Relaxed point defects in ReW4Si10 (I4/mmm)

Each is one defect in a periodic cell, named by the atoms that it adds and removes. Nearby atoms may have rearranged, and its site needn't be the most stable one. Unless it was free, the lattice is the bulk crystal's, which may come from another functional.

One interstitial H atom (HRe5Si50W20), relaxed in r2SCAN with the lattice free:
76
Lattice="-3.2077 6.4309 0 3.2192 9.6521 0 -8.048 -24.1302 -19.4509" pbc="T T T"
Si -6.484 -19.315 -18.202
Si -9.647 -16.083 -18.174
Si -6.382 -9.63 -18.202
Si -6.397 -16.065 -18.146
Si -6.469 -12.88 -18.146
Si -8.028 -17.668 -16.869
Si -8.043 -14.48 -16.857
Si -8.037 -11.257 -16.859
Si -4.838 -11.276 -16.869
Si -8.031 -8.034 -16.857
W -6.443 -19.298 -15.608
W -6.43 -16.081 -15.592
W -6.436 -12.864 -15.592
W -6.424 -9.647 -15.608
W -6.427 -6.431 -15.596
Si -8.037 -11.257 -14.285
Si -4.826 -11.254 -14.285
Si -8.03 -8.042 -14.283
Si -4.821 -8.039 -14.285
Si -4.825 -4.819 -14.283
Si -6.431 -12.864 -12.965
Si -6.43 -9.649 -12.971
Si -3.217 -9.643 -12.971
Si -6.427 -6.431 -12.968
Si -3.216 -6.429 -12.965
W -4.821 -11.252 -11.684
W -8.034 -8.042 -11.681
W -4.826 -8.041 -11.684
W -4.821 -4.819 -11.681
W -4.818 -1.605 -11.682
Si -3.219 -9.641 -10.397
Si -6.427 -6.431 -10.399
Si -3.216 -6.431 -10.399
Si -3.212 -3.209 -10.399
Si -3.209 0.001 -10.397
Si -4.829 -8.038 -9.075
Si -4.828 -4.817 -9.088
Si -4.818 -1.605 -9.075
Si -1.599 -1.602 -9.075
Si -4.808 1.607 -9.088
W -3.216 -6.436 -7.774
W -3.212 -3.205 -7.774
W -3.211 0.003 -7.772
W 0.002 0.009 -7.772
W -3.208 3.221 -7.771
H -3.214 -4.82 -6.877
Si -4.818 -1.605 -6.487
Si -1.609 -1.599 -6.49
Si -1.6 1.611 -6.49
Si -4.678 1.611 -6.448
Si -1.738 4.831 -6.448
Si -3.202 -0.016 -5.155
Si -0.007 0.028 -5.155
Si -3.212 -3.191 -5.149
Si -3.208 3.221 -5.142
Si 0.004 3.203 -5.149
W -1.601 -1.604 -3.855
W -1.608 1.615 -3.855
W -1.599 8.047 -3.852
W -1.597 4.833 -3.849
W 1.607 4.83 -3.849
Si -3.208 3.221 -2.577
Si -0.012 3.204 -2.57
Si -3.201 6.444 -2.581
Si 0.022 6.46 -2.57
Si 0.003 9.651 -2.581
Si -1.64 1.597 -1.295
Si -1.599 8.047 -1.266
Si 1.651 8.066 -1.295
Si -1.554 4.849 -1.239
Si 1.565 4.814 -1.239
Re -0.076 3.051 0.001
Re 0.086 6.612 0.001
Re 0.077 9.649 0.001
Re 3.153 9.666 0.001
Re 0.011 12.873 0.001
